Relaxed structures: In0.5625Ga0.4375As/In0.5Al0.0625Ga0.4375As0.5625Sb0.4375 on InP(001)

Each layer is strained to the substrate's lattice, and an alloy is one quasirandom cell.

Bulk In0.5Al0.0625Ga0.4375As0.5625Sb0.4375, strained in its (001) plane (1 Al, 9 As, 7 Ga, 8 In and 7 Sb atoms), relaxed in r2SCAN+rVV10:
32
Lattice="8.3226 0 0 0 8.3226 0 0 0 12.4836" pbc="T T T"
In 8.26 4.26 0.582
In 4.211 4.103 0.742
In 8.306 8.303 0.824
Ga 4.172 0.039 0.925
As 2.154 8.286 2.292
As 6.166 0.059 2.399
Sb 2.021 4.213 2.372
Sb 6.299 4.077 2.519
In 2.003 1.96 3.938
Ga 6.305 1.931 3.984
In 2.119 6.376 4.072
In 6.202 6.354 4.087
As 8.233 1.904 5.491
Sb 4.231 2.05 5.583
As 0.01 6.378 5.606
As 4.147 6.287 5.722
In 0.028 4.108 6.94
Ga 8.303 0.014 7.061
Ga 4.108 4.23 7.065
Ga 4.178 8.27 7.156
As 2.059 0.058 8.431
As 2.141 4.09 8.514
As 6.268 8.288 8.514
Sb 6.171 4.186 8.656
Ga 2.125 2.034 9.88
Ga 6.213 1.924 9.984
In 2.046 6.276 10.025
Al 6.325 6.404 10.095
Sb 0.031 2.041 11.444
Sb 4.141 1.92 11.567
As 8.249 6.355 11.556
Sb 4.261 6.384 11.711

A superlattice of the two layers (1 Al, 38 As, 20 Ga, 27 In and 10 Sb atoms), relaxed in r2SCAN:
96
Lattice="8.3226 0 0 0 8.3226 0 0 0 36.4416" pbc="T T T"
In 8.279 4.16 0.682
Ga 4.2 4.236 0.823
In 4.185 8.272 0.941
In 8.276 8.32 0.866
As 2.139 4.237 2.172
As 6.182 4.176 2.29
As 2.05 8.238 2.416
As 6.253 0.005 2.521
Ga 2.071 6.163 3.709
In 2.087 2.154 3.774
Ga 6.227 2.158 3.759
Ga 6.243 6.182 3.755
As 0.002 6.132 5.098
As 4.151 6.141 5.084
As 4.27 2.186 5.221
As 8.207 2.194 5.207
Ga 4.192 4.208 6.598
Ga 8.283 4.201 6.605
In 4.193 8.282 6.608
In 8.279 8.29 6.622
As 2.079 4.172 7.899
As 6.236 4.272 8.018
As 2.088 0.013 8.123
As 6.222 8.221 8.239
In 2.101 2.169 9.583
In 6.226 2.154 9.592
In 2.099 6.178 9.577
Ga 6.227 6.174 9.58
As 8.217 6.188 10.997
As 0.007 2.122 11.126
As 4.269 6.115 11.069
As 4.159 2.225 11.192
In 4.194 8.295 12.531
Ga 4.203 4.211 12.637
In 8.283 8.274 12.56
In 8.291 4.203 12.688
As 2.206 4.284 14.087
As 2.091 8.202 14.054
As 6.225 0.006 14.155
As 6.123 4.167 14.19
In 2.122 2.058 15.496
Ga 6.197 2.055 15.531
Ga 2.146 6.271 15.545
Ga 6.193 6.277 15.518
As 8.311 6.28 16.794
As 8.226 2.059 16.892
As 4.256 1.954 17.024
As 4.194 6.363 16.983
In 8.266 4.204 18.34
In 4.213 4.163 18.418
Ga 4.215 8.319 18.52
In 8.282 8.293 18.484
As 2.178 8.28 19.895
As 6.159 0.017 20.066
Sb 2.047 4.187 20.077
Sb 6.275 4.092 20.223
In 2.031 1.914 21.597
Ga 6.29 1.91 21.629
In 2.122 6.392 21.712
In 6.207 6.355 21.786
As 8.236 1.891 23.124
Sb 4.241 2.035 23.256
As 0.028 6.378 23.268
As 4.134 6.285 23.385
In 0.034 4.096 24.583
Ga 8.304 0.016 24.711
Ga 4.107 4.226 24.724
Ga 4.177 8.26 24.817
As 2.056 0.056 26.079
As 2.138 4.084 26.166
As 6.271 8.281 26.161
Sb 6.178 4.182 26.308
Ga 2.121 2.026 27.525
Ga 6.217 1.913 27.63
In 2.043 6.276 27.669
Al 6.327 6.408 27.744
Sb 0.034 2.025 29.087
Sb 4.137 1.905 29.199
As 8.251 6.374 29.202
Sb 4.259 6.397 29.353
In 8.256 4.262 30.671
In 4.208 4.098 30.83
In 8.322 8.305 30.977
Ga 4.161 0.046 31.066
Sb 2.02 4.212 32.447
As 6.165 0.082 32.531
As 2.161 8.285 32.475
Sb 6.295 4.064 32.588
In 1.985 2.008 34.069
Ga 6.301 1.963 34.111
In 6.196 6.335 34.145
In 2.137 6.319 34.207
As 8.219 1.999 35.622
Sb 4.223 2.133 35.698
As 8.303 6.315 35.664
As 4.194 6.201 35.816
